Relaxed structures from a DFT study of SiHI2 adsorbed on Si-terminated CoSi2(111) precovered with 4.0 (Cp) per nm²

They can include metastable forms and reference structures, such as a clean host or a free molecule. Learned potentials proposed many of the starting structures, and made any amorphous part.

A slab (C30Co48H31I2Si97), relaxed in rev-vdW-DF2 with the first 72 atoms held:
208
Lattice="13.1029 0 0 -6.5515 11.3475 0 0 0 30" pbc="T T F"
Si 4.368 0 6
Si 10.919 0 6
Si 1.092 1.891 6
Si 7.643 1.891 6
Si -2.184 3.783 6
Si 4.368 3.783 6
Si 1.092 5.674 6
Si 7.643 5.674 6
Si -2.184 7.565 6
Si 4.368 7.565 6
Si -5.46 9.456 6
Si 1.092 9.456 6
Co 2.184 0 6.772
Co 8.735 0 6.772
Co -1.092 1.891 6.772
Co 5.46 1.891 6.772
Co 2.184 3.783 6.772
Co 8.735 3.783 6.772
Co -1.092 5.674 6.772
Co 5.459 5.674 6.772
Co -4.368 7.565 6.772
Co 2.184 7.565 6.772
Co -1.092 9.456 6.772
Co 5.459 9.456 6.772
Si 0 0 7.544
Si 6.551 0 7.544
Si 3.276 1.891 7.544
Si 9.827 1.891 7.544
Si 0 3.783 7.544
Si 6.551 3.783 7.544
Si -3.276 5.674 7.544
Si 3.276 5.674 7.544
Si 0 7.565 7.544
Si 6.551 7.565 7.544
Si -3.276 9.456 7.544
Si 3.276 9.456 7.544
Si 2.184 0 9.088
Si 8.735 0 9.088
Si -1.092 1.891 9.088
Si 5.46 1.891 9.088
Si 2.184 3.783 9.088
Si 8.735 3.783 9.088
Si -1.092 5.674 9.088
Si 5.459 5.674 9.088
Si -4.368 7.565 9.088
Si 2.184 7.565 9.088
Si -1.092 9.456 9.088
Si 5.459 9.456 9.088
Co 0 0 9.861
Co 6.551 0 9.861
Co 3.276 1.891 9.861
Co 9.827 1.891 9.861
Co 0 3.783 9.861
Co 6.551 3.783 9.861
Co -3.276 5.674 9.861
Co 3.276 5.674 9.861
Co 0 7.565 9.861
Co 6.551 7.565 9.861
Co -3.276 9.456 9.861
Co 3.276 9.456 9.861
Si 4.368 0 10.633
Si 10.919 0 10.633
Si 1.092 1.891 10.633
Si 7.643 1.891 10.633
Si -2.184 3.783 10.633
Si 4.368 3.783 10.633
Si 1.092 5.674 10.633
Si 7.643 5.674 10.633
Si -2.184 7.565 10.633
Si 4.368 7.565 10.633
Si -5.46 9.456 10.633
Si 1.092 9.456 10.633
Si 3.317 1.855 12.137
Si -0.067 3.8 12.129
Si 6.556 0.008 12.172
Si 9.831 1.907 12.173
Si 6.521 3.77 12.186
Si -3.281 5.688 12.178
Si 3.306 5.709 12.153
Si 6.559 7.548 12.18
Si 0.015 7.592 12.177
Si -3.257 9.438 12.18
Si 3.307 9.442 12.182
Si 6.515 11.294 12.159
Co 1.049 1.839 12.853
Co 7.626 5.65 12.95
Co 4.372 0.003 12.976
Co 7.645 1.891 12.95
Co -2.178 3.823 12.978
Co 1.092 5.683 12.97
Co 4.393 7.541 13.001
Co -2.152 7.551 13.01
Co 7.64 9.425 12.972
Co 1.129 9.498 12.953
Co 4.345 11.341 12.986
Co 4.341 3.801 13.06
Si 2.114 3.72 13.239
Si -1.093 1.895 13.644
Si -4.386 11.34 13.6
Si 5.468 1.886 13.743
Si 8.743 3.794 13.708
Si -4.352 7.544 13.664
Si 2.191 7.591 13.658
Si -1.06 9.467 13.692
Si 5.468 9.458 13.712
Si 8.756 0.022 13.775
Si -1.06 5.703 13.806
Si 5.494 5.675 13.797
Si 1.141 1.945 15.169
Si 7.674 1.901 15.198
Si 11.009 0.03 15.296
Si -2.106 3.901 15.257
Co 2.361 3.913 15.326
Si 7.706 5.701 15.256
Si 1.075 5.803 15.289
Si 4.487 7.561 15.32
Si -5.369 9.515 15.331
Si 1.2 9.479 15.256
Si -2.166 11.302 15.294
Si 4.554 3.782 15.37
Si -2.074 7.563 15.386
Co 2.224 0.092 15.837
Co -1.002 2.025 15.905
Co -4.281 7.582 15.929
Co 2.29 7.609 15.932
Co 8.8 3.782 16.037
Co -0.98 9.453 15.965
Co 5.542 9.481 16.006
Co 5.503 1.827 16.087
Co 5.562 5.673 16.225
Co 8.806 0.073 16.275
Co -0.969 5.68 16.25
Si 9.976 1.981 16.505
Si 3.219 2.068 16.597
Si 0.428 3.808 16.644
Si 6.633 3.753 16.65
Si 3.247 5.638 16.628
Si 0.004 11.307 16.552
Si 0.024 0.11 16.725
Si -3.232 5.679 16.691
Si 6.691 7.62 16.713
Si 3.356 9.441 16.676
Si -3.24 9.521 16.762
Si 0.185 7.68 16.91
H 5.497 5.487 17.869
H -0.8 5.579 17.913
C 8.63 2.73 18.014
C 7.74 0.448 18.1
C 8.995 1.22 18.099
C 6.524 1.4 18.07
C 7.098 2.82 18.224
C 1.574 3.862 18.235
C -1.96 5.474 18.215
C 6.116 6.489 18.215
C 2.505 2.625 18.357
C 2.574 5.054 18.377
C 0.098 0.109 18.674
H 9.192 3.33 18.731
H -2.468 7.596 18.726
C -3.154 9.762 18.715
H 4.176 0.535 18.797
H 9.76 0.905 18.824
H 2.002 1.751 18.775
H -1.749 3.293 18.767
H 8.062 5.432 18.781
H 2.107 5.946 18.821
H 4.257 7.644 18.777
H -2.144 9.31 18.823
H 1.14 10.959 18.803
H -5.355 11.332 18.779
H 5.813 1.129 18.854
C -2.046 4.291 19.079
C 7.188 5.99 19.11
C -2.348 6.592 19.094
C 5.181 7.186 19.117
H 6.129 9.3 19.148
H -0.05 2.329 19.178
C 3.615 3.127 19.214
H 6.843 3.255 19.206
H 0.95 3.904 19.153
C 3.645 4.471 19.238
C -2.977 11.125 19.28
C -0.362 1.319 19.402
Si 0.266 7.781 19.438
C 5.976 10.345 19.383
H -4.483 8.103 19.557
C -4.087 9.108 19.673
H 4.312 2.483 19.751
H 4.349 5.075 19.806
H -0.739 8.732 20.019
I 2.351 9.129 20.015
C -2.508 4.675 20.314
C -2.718 6.094 20.317
C 11.917 0.944 20.421
C 6.899 6.378 20.389
C 5.659 7.12 20.395
C 5.245 10.847 20.418
C -3.639 11.212 20.467
C -4.328 9.958 20.708
H 2.88 0.735 21.124
H 11.447 1.615 21.142
H 10.425 4.012 21.163
H -3.095 6.683 21.152
H 4.708 10.267 21.167
I 0.6 6.061 21.288
H 7.515 6.179 21.266
H 5.185 7.554 21.275
H -4.964 9.751 21.568

A slab (C30Co48H31I2Si97), relaxed in rev-vdW-DF2 with the first 72 atoms held:
208
Lattice="13.1029 0 0 -6.5515 11.3475 0 0 0 30" pbc="T T F"
Si 4.368 0 6
Si 10.919 0 6
Si 1.092 1.891 6
Si 7.643 1.891 6
Si -2.184 3.783 6
Si 4.368 3.783 6
Si 1.092 5.674 6
Si 7.643 5.674 6
Si -2.184 7.565 6
Si 4.368 7.565 6
Si -5.46 9.456 6
Si 1.092 9.456 6
Co 2.184 0 6.772
Co 8.735 0 6.772
Co -1.092 1.891 6.772
Co 5.46 1.891 6.772
Co 2.184 3.783 6.772
Co 8.735 3.783 6.772
Co -1.092 5.674 6.772
Co 5.459 5.674 6.772
Co -4.368 7.565 6.772
Co 2.184 7.565 6.772
Co -1.092 9.456 6.772
Co 5.459 9.456 6.772
Si 0 0 7.544
Si 6.551 0 7.544
Si 3.276 1.891 7.544
Si 9.827 1.891 7.544
Si 0 3.783 7.544
Si 6.551 3.783 7.544
Si -3.276 5.674 7.544
Si 3.276 5.674 7.544
Si 0 7.565 7.544
Si 6.551 7.565 7.544
Si -3.276 9.456 7.544
Si 3.276 9.456 7.544
Si 2.184 0 9.088
Si 8.735 0 9.088
Si -1.092 1.891 9.088
Si 5.46 1.891 9.088
Si 2.184 3.783 9.088
Si 8.735 3.783 9.088
Si -1.092 5.674 9.088
Si 5.459 5.674 9.088
Si -4.368 7.565 9.088
Si 2.184 7.565 9.088
Si -1.092 9.456 9.088
Si 5.459 9.456 9.088
Co 0 0 9.861
Co 6.551 0 9.861
Co 3.276 1.891 9.861
Co 9.827 1.891 9.861
Co 0 3.783 9.861
Co 6.551 3.783 9.861
Co -3.276 5.674 9.861
Co 3.276 5.674 9.861
Co 0 7.565 9.861
Co 6.551 7.565 9.861
Co -3.276 9.456 9.861
Co 3.276 9.456 9.861
Si 4.368 0 10.633
Si 10.919 0 10.633
Si 1.092 1.891 10.633
Si 7.643 1.891 10.633
Si -2.184 3.783 10.633
Si 4.368 3.783 10.633
Si 1.092 5.674 10.633
Si 7.643 5.674 10.633
Si -2.184 7.565 10.633
Si 4.368 7.565 10.633
Si -5.46 9.456 10.633
Si 1.092 9.456 10.633
Si 6.522 0.014 12.165
Si 13.035 0.01 12.17
Si 3.306 1.895 12.163
Si 9.891 1.91 12.196
Si -0.011 3.774 12.155
Si 6.552 3.779 12.152
Si -3.244 5.673 12.166
Si 3.272 5.677 12.173
Si 6.46 7.531 12.171
Si -0.076 7.563 12.163
Si -3.241 9.439 12.159
Si 3.317 9.438 12.19
Co 1.081 1.9 12.892
Co 7.668 1.919 12.918
Co 7.629 5.637 12.914
Co 1.02 5.671 12.922
Co 7.591 9.444 12.869
Co 1.059 9.457 12.89
Co -2.139 3.827 13.033
Co 4.392 3.814 12.97
Co -2.199 11.31 13.07
Co 4.361 11.329 13.139
Co 4.347 7.527 13.2
Co -2.185 7.569 13.196
Si 8.658 7.556 13.428
Si 2.105 7.562 13.515
Si -4.433 11.34 13.489
Si 2.145 11.335 13.544
Si 5.481 1.909 13.609
Si 2.19 3.792 13.585
Si -1.051 1.906 13.747
Si 8.79 3.801 13.697
Si -1.062 5.676 13.84
Si 5.527 5.652 13.831
Si 5.501 9.441 13.781
Si -1.01 9.453 13.815
Si 1.276 1.892 15.202
Si 8 1.881 15.196
Si 1.182 5.63 15.209
Si 7.846 5.727 15.182
Si 1.354 9.431 15.204
Si -5.271 9.538 15.18
Si 4.52 3.774 15.292
Si -2.008 3.844 15.41
Si -1.861 11.28 15.359
Si 11.282 0.014 15.531
Si 4.739 7.523 15.529
Si -1.796 7.578 15.479
Co -3.998 7.662 15.552
Co 2.477 0.051 15.682
Co 2.476 7.478 15.704
Co 5.757 1.861 15.845
Co 2.503 11.312 15.759
Co 2.321 3.795 15.857
Co -0.838 1.983 16.02
Co 8.951 3.813 16.059
Co 5.775 9.425 16.067
Co 5.739 5.606 16.293
Co -0.712 9.437 16.31
Si 6.812 3.679 16.391
Si 6.93 0.056 16.497
Si 3.565 1.886 16.637
Co -0.874 5.729 16.61
Si -3.122 9.502 16.58
Si 0.255 3.778 16.737
Si 3.48 5.659 16.706
Si 0.484 7.513 16.652
Si 7.097 7.62 16.675
Si 0.398 0.072 16.77
Si -3.205 5.858 16.769
Si 3.462 9.35 16.753
Si 10.053 1.889 16.859
C 2.042 3.768 17.888
C 7.974 4.323 17.993
C 6.45 4.613 18.105
C 8.631 5.697 18.247
C -1.34 9.156 18.235
C 2.857 2.543 18.335
C 6.221 6.006 18.312
C 2.789 5.018 18.408
C 7.514 6.762 18.359
C -0.482 10.318 18.384
H 1.11 3.718 18.542
C -2.749 9.597 18.489
H 7.723 0.681 18.635
H 5.778 3.885 18.572
H -1.047 8.173 18.605
H 5.63 11.047 18.623
H 2.192 1.739 18.685
H 8.276 3.544 18.697
C 3.169 9.229 18.714
C -6.384 11.248 18.707
H 10.43 0.56 18.788
C 9.834 1.493 18.813
H 2.114 5.804 18.776
H 0.528 10.196 18.774
C 5.219 0.055 18.886
Si -1.252 5.4 18.851
H 5.358 6.383 18.861
H 2.957 10.291 18.951
C -2.62 10.979 18.963
H 5.589 1.047 19.135
H -2.248 4.31 19.068
H 1.02 8.466 19.078
H -3.387 8.917 19.061
H 7.458 9.134 19.051
C 8.432 1.227 19.239
H 9.135 5.644 19.223
H 3.089 0.212 19.319
H 7.642 7.386 19.253
C 2.076 8.412 19.324
H 5.369 9.173 19.34
H -0.024 2.057 19.386
C 3.713 3.095 19.417
C -5.741 10.134 19.45
C 3.665 4.443 19.463
C 4.367 8.79 19.486
C 0.329 1.06 19.621
C 10.358 2.321 19.938
H 4.285 2.474 20.109
H 11.393 2.61 20.061
H 4.2 5.054 20.191
C 2.576 7.664 20.347
C 8.182 1.826 20.436
C 4.002 7.886 20.435
I -2.312 6.969 20.732
C -5.323 10.579 20.664
C 0.928 0.65 20.772
I 0.325 4.55 20.777
C 9.388 2.498 20.878
H 7.235 1.806 20.977
H 1.993 7.011 20.995
H 4.668 7.431 21.17
H -4.816 9.984 21.425
H 1.154 1.282 21.631
H 9.508 3.034 21.819

A slab (C30Co48H31I2Si97), relaxed in rev-vdW-DF2 with the first 72 atoms held:
208
Lattice="13.1029 0 0 -6.5515 11.3475 0 0 0 30" pbc="T T F"
Si 4.368 0 6
Si 10.919 0 6
Si 1.092 1.891 6
Si 7.643 1.891 6
Si -2.184 3.783 6
Si 4.368 3.783 6
Si 1.092 5.674 6
Si 7.643 5.674 6
Si -2.184 7.565 6
Si 4.368 7.565 6
Si -5.46 9.456 6
Si 1.092 9.456 6
Co 2.184 0 6.772
Co 8.735 0 6.772
Co -1.092 1.891 6.772
Co 5.46 1.891 6.772
Co 2.184 3.783 6.772
Co 8.735 3.783 6.772
Co -1.092 5.674 6.772
Co 5.459 5.674 6.772
Co -4.368 7.565 6.772
Co 2.184 7.565 6.772
Co -1.092 9.456 6.772
Co 5.459 9.456 6.772
Si 0 0 7.544
Si 6.551 0 7.544
Si 3.276 1.891 7.544
Si 9.827 1.891 7.544
Si 0 3.783 7.544
Si 6.551 3.783 7.544
Si -3.276 5.674 7.544
Si 3.276 5.674 7.544
Si 0 7.565 7.544
Si 6.551 7.565 7.544
Si -3.276 9.456 7.544
Si 3.276 9.456 7.544
Si 2.184 0 9.088
Si 8.735 0 9.088
Si -1.092 1.891 9.088
Si 5.46 1.891 9.088
Si 2.184 3.783 9.088
Si 8.735 3.783 9.088
Si -1.092 5.674 9.088
Si 5.459 5.674 9.088
Si -4.368 7.565 9.088
Si 2.184 7.565 9.088
Si -1.092 9.456 9.088
Si 5.459 9.456 9.088
Co 0 0 9.861
Co 6.551 0 9.861
Co 3.276 1.891 9.861
Co 9.827 1.891 9.861
Co 0 3.783 9.861
Co 6.551 3.783 9.861
Co -3.276 5.674 9.861
Co 3.276 5.674 9.861
Co 0 7.565 9.861
Co 6.551 7.565 9.861
Co -3.276 9.456 9.861
Co 3.276 9.456 9.861
Si 4.368 0 10.633
Si 10.919 0 10.633
Si 1.092 1.891 10.633
Si 7.643 1.891 10.633
Si -2.184 3.783 10.633
Si 4.368 3.783 10.633
Si 1.092 5.674 10.633
Si 7.643 5.674 10.633
Si -2.184 7.565 10.633
Si 4.368 7.565 10.633
Si -5.46 9.456 10.633
Si 1.092 9.456 10.633
Si 13.083 0.006 12.178
Si 3.278 1.897 12.173
Si 9.858 1.905 12.185
Si 0.019 3.787 12.171
Si 6.565 3.752 12.173
Si -3.282 5.692 12.17
Si 3.253 5.668 12.174
Si 0.018 7.603 12.174
Si 6.543 7.561 12.165
Si -3.275 9.455 12.159
Si 3.286 9.458 12.176
Si 0.017 11.343 12.178
Co 4.381 3.793 12.948
Co 4.365 7.548 12.922
Co -2.162 7.579 12.929
Co 7.637 9.45 12.927
Co -2.173 11.34 12.926
Co 10.896 0.004 13.002
Co 1.082 1.892 12.972
Co 7.682 1.855 12.98
Co -2.151 3.827 12.954
Co 1.063 5.694 12.964
Co 7.617 5.667 12.953
Co 1.126 9.488 12.996
Si 8.754 3.78 13.625
Si -4.36 11.343 13.618
Si -1.088 1.899 13.696
Si 5.472 1.883 13.657
Si 2.184 3.787 13.661
Si 5.446 5.659 13.742
Si 2.176 7.572 13.71
Si 8.729 7.569 13.66
Si -1.076 9.484 13.717
Si 5.457 9.46 13.679
Si 8.762 -0.001 13.837
Si -1.097 5.7 13.759
Si 7.571 5.575 15.229
Si -2.196 7.612 15.165
Si 4.353 7.556 15.155
Si -5.432 9.493 15.223
Si 4.374 0.023 15.255
Si 7.683 1.857 15.316
Si 4.401 3.745 15.271
Si -2.079 3.788 15.256
Si 1.016 5.61 15.258
Si 1.146 9.499 15.3
Si 1.09 1.9 15.377
Si 4.387 11.321 15.36
Co 2.207 0.022 15.869
Co 5.485 1.896 15.924
Co 2.201 3.781 15.921
Co 8.802 3.765 15.875
Co 12.008 1.881 15.97
Co 2.201 7.531 16.042
Co 8.719 7.518 15.965
Co 5.484 9.412 15.978
Co -1.069 9.455 16.067
Co -1.117 5.741 16.229
Co 5.445 5.657 16.197
Si 9.763 5.65 16.427
Si 6.577 7.575 16.408
Co 2.188 11.318 16.387
Si 3.21 5.621 16.476
Si 0.055 7.621 16.503
Si -3.337 9.517 16.606
Si 6.471 0.059 16.689
Si 9.876 1.948 16.675
Si 3.316 9.435 16.737
Si 6.635 3.727 16.784
Si 0.031 3.763 16.844
Si -6.515 11.312 16.785
Si 3.333 1.947 16.857
C 4.41 5.986 18.044
C -2.22 6.119 18.037
C 5.71 6.665 18.033
C -3.474 7.048 17.973
C 3.27 7.049 17.997
C 5.501 8.199 17.984
C -1.421 8.452 17.961
C -1 6.958 18.052
C 3.988 8.404 18.189
C -2.948 8.476 18.166
H -2.035 10.924 18.513
H 6.648 0.158 18.591
H 2.219 0.879 18.555
H 7.347 2.504 18.614
Si 1.659 11.186 18.592
C 7.013 3.557 18.693
H 4.307 5.14 18.731
H 6.502 6.276 18.681
H 8.854 6.745 18.684
H 6.131 8.732 18.701
H -0.895 9.046 18.711
C 3.174 1.393 18.769
H 0.801 2.718 18.776
C 0.146 3.608 18.802
H -2.237 5.292 18.755
H -0.277 6.688 18.831
H 2.494 6.881 18.75
C -6.514 11.322 18.756
H 0.348 1.026 18.907
H 9.09 4.42 18.939
H 10.932 0.368 19.031
C 4.152 0.35 19.181
H 3.821 8.774 19.211
H -3.225 8.867 19.16
H 11.281 2.583 19.349
C 8.073 4.384 19.316
H 1.791 5.109 19.275
C 5.258 11.194 19.396
H 4.938 3.139 19.508
H -4.563 10.351 19.468
C -1.077 3.333 19.602
C 5.88 3.661 19.636
C 0.831 4.687 19.562
C -5.635 10.458 19.601
C 2.979 2.185 20.021
H 2.316 3.035 20.137
I 1.265 9.112 20.144
C 4.463 0.5 20.499
C 7.597 4.923 20.474
C 5.357 10.411 20.505
I 8.786 1.292 20.61
C 6.73 9.957 20.632
C -1.088 4.148 20.694
C 6.229 4.474 20.672
C 0.1 4.986 20.673
C 3.714 1.623 21.022
H -1.395 11.227 21.068
H 8.156 5.556 21.165
H 4.547 10.174 21.195
H 0.356 5.731 21.427
H 7.11 9.328 21.438
H -1.859 4.169 21.465
H 5.595 4.741 21.519
H 3.749 1.972 22.054

A slab (C30Co48H30Si96), relaxed in rev-vdW-DF2 with the first 72 atoms held:
204
Lattice="13.1029 0 0 -6.5515 11.3475 0 0 0 30" pbc="T T F"
Si 4.368 0 6
Si 10.919 0 6
Si 1.092 1.891 6
Si 7.643 1.891 6
Si -2.184 3.783 6
Si 4.368 3.783 6
Si 1.092 5.674 6
Si 7.643 5.674 6
Si -2.184 7.565 6
Si 4.368 7.565 6
Si -5.46 9.456 6
Si 1.092 9.456 6
Co 2.184 0 6.772
Co 8.735 0 6.772
Co -1.092 1.891 6.772
Co 5.46 1.891 6.772
Co 2.184 3.783 6.772
Co 8.735 3.783 6.772
Co -1.092 5.674 6.772
Co 5.459 5.674 6.772
Co -4.368 7.565 6.772
Co 2.184 7.565 6.772
Co -1.092 9.456 6.772
Co 5.459 9.456 6.772
Si 0 0 7.544
Si 6.551 0 7.544
Si 3.276 1.891 7.544
Si 9.827 1.891 7.544
Si 0 3.783 7.544
Si 6.551 3.783 7.544
Si -3.276 5.674 7.544
Si 3.276 5.674 7.544
Si 0 7.565 7.544
Si 6.551 7.565 7.544
Si -3.276 9.456 7.544
Si 3.276 9.456 7.544
Si 2.184 0 9.088
Si 8.735 0 9.088
Si -1.092 1.891 9.088
Si 5.46 1.891 9.088
Si 2.184 3.783 9.088
Si 8.735 3.783 9.088
Si -1.092 5.674 9.088
Si 5.459 5.674 9.088
Si -4.368 7.565 9.088
Si 2.184 7.565 9.088
Si -1.092 9.456 9.088
Si 5.459 9.456 9.088
Co 0 0 9.861
Co 6.551 0 9.861
Co 3.276 1.891 9.861
Co 9.827 1.891 9.861
Co 0 3.783 9.861
Co 6.551 3.783 9.861
Co -3.276 5.674 9.861
Co 3.276 5.674 9.861
Co 0 7.565 9.861
Co 6.551 7.565 9.861
Co -3.276 9.456 9.861
Co 3.276 9.456 9.861
Si 4.368 0 10.633
Si 10.919 0 10.633
Si 1.092 1.891 10.633
Si 7.643 1.891 10.633
Si -2.184 3.783 10.633
Si 4.368 3.783 10.633
Si 1.092 5.674 10.633
Si 7.643 5.674 10.633
Si -2.184 7.565 10.633
Si 4.368 7.565 10.633
Si -5.46 9.456 10.633
Si 1.092 9.456 10.633
Si 6.525 0.01 12.173
Si 13.048 0.013 12.167
Si 3.315 1.893 12.172
Si 9.871 1.889 12.183
Si -0.011 3.777 12.171
Si 6.551 3.773 12.159
Si -3.259 5.679 12.169
Si 3.299 5.671 12.176
Si 6.463 7.54 12.169
Si -0.063 7.559 12.173
Si 3.31 9.437 12.192
Si -3.253 9.466 12.152
Co 1.09 1.904 12.898
Co 7.665 1.907 12.902
Co 7.607 5.643 12.916
Co 1.064 5.664 12.882
Co 1.062 9.454 12.913
Co 7.595 9.455 12.881
Co -2.164 3.808 12.967
Co 4.404 3.804 12.989
Co -2.202 7.601 13.12
Co -2.188 11.315 13.089
Co 4.363 11.326 13.113
Co 4.353 7.531 13.192
Si 8.654 7.554 13.424
Si 2.127 0.003 13.526
Si 2.114 7.556 13.538
Si 2.206 3.786 13.62
Si 2.149 11.333 13.583
Si -1.061 1.906 13.698
Si 5.498 1.904 13.659
Si 8.775 3.796 13.685
Si -1.068 5.674 13.762
Si 5.495 9.444 13.781
Si -1.015 9.464 13.824
Si 5.512 5.653 13.854
Si 1.236 1.885 15.216
Si 7.893 1.871 15.175
Si 1.209 5.632 15.15
Si 7.808 5.737 15.19
Si -5.303 9.551 15.198
Si -2.102 3.796 15.321
Si 4.466 3.782 15.319
Si 1.299 9.433 15.255
Si -1.847 7.634 15.415
Si -1.9 11.266 15.401
Si 4.693 7.523 15.534
Si 4.661 11.315 15.518
Co -4.046 7.681 15.554
Co 2.432 0.046 15.741
Co 2.437 7.498 15.741
Co 2.43 11.318 15.824
Co 5.678 1.863 15.916
Co 2.275 3.786 15.916
Co -0.908 1.942 15.96
Co 8.86 3.812 16.023
Co -0.937 5.676 16.1
Co 5.752 9.417 16.07
Co 5.696 5.626 16.336
Si 6.744 3.679 16.43
Co -0.756 9.44 16.371
Si 6.876 0.085 16.596
Si 0.157 3.792 16.631
Si 0.37 7.436 16.612
Si -3.156 9.493 16.644
Si 3.499 1.886 16.694
Si 3.415 5.662 16.743
Si -3.201 5.816 16.695
Si 7.061 7.616 16.693
Si 0.33 0.086 16.787
Si 9.97 1.902 16.763
Si 3.454 9.364 16.78
C 1.865 3.762 17.977
C 7.992 4.346 17.993
C 6.471 4.649 18.137
C 8.694 5.711 18.248
C 6.267 6.051 18.336
C -1.312 9.069 18.316
C 2.729 2.544 18.38
C 2.641 5.018 18.44
C 7.578 6.784 18.371
C -0.475 10.253 18.456
H 0.946 3.708 18.622
C -2.732 9.496 18.571
H 5.573 11.028 18.637
H 2.103 1.714 18.735
C 10.048 1.818 18.733
H 8.282 3.551 18.681
H 5.814 3.943 18.657
H -1 8.083 18.674
H 10.802 1.008 18.789
H 1.988 5.83 18.787
C 3.241 9.253 18.763
H 0.553 10.167 18.806
C -6.461 11.304 18.75
H 5.42 6.442 18.9
H 1.095 8.459 19.009
H 7.505 9.228 18.964
H 3.08 10.329 18.979
C -1.334 11.32 18.976
H -1.693 3.621 19.071
H -3.371 8.807 19.136
C -2.617 10.887 19.051
H 5.579 0.972 19.213
H 9.26 5.651 19.193
H 7.703 7.43 19.249
C 2.124 8.448 19.343
H 3.084 0.126 19.376
H 8.239 0.563 19.358
C 10.576 3.021 19.436
C 3.61 3.11 19.433
H 5.423 9.165 19.447
C -5.753 10.192 19.431
C 3.553 4.46 19.474
C 8.877 1.418 19.566
H -0.273 2.05 19.596
C 4.416 8.785 19.555
C 0.179 1.073 19.735
H 4.235 2.497 20.085
H 4.134 5.084 20.154
C 2.591 7.668 20.355
C 4.017 7.877 20.486
C 8.79 2.246 20.646
C 9.842 3.244 20.561
C -5.351 10.592 20.666
C 0.811 0.63 20.858
H 1.994 6.986 20.962
H 4.661 7.404 21.23
H 9.996 4.051 21.278
H 8.05 2.181 21.443
H -4.798 9.991 21.39
H 0.995 1.217 21.758
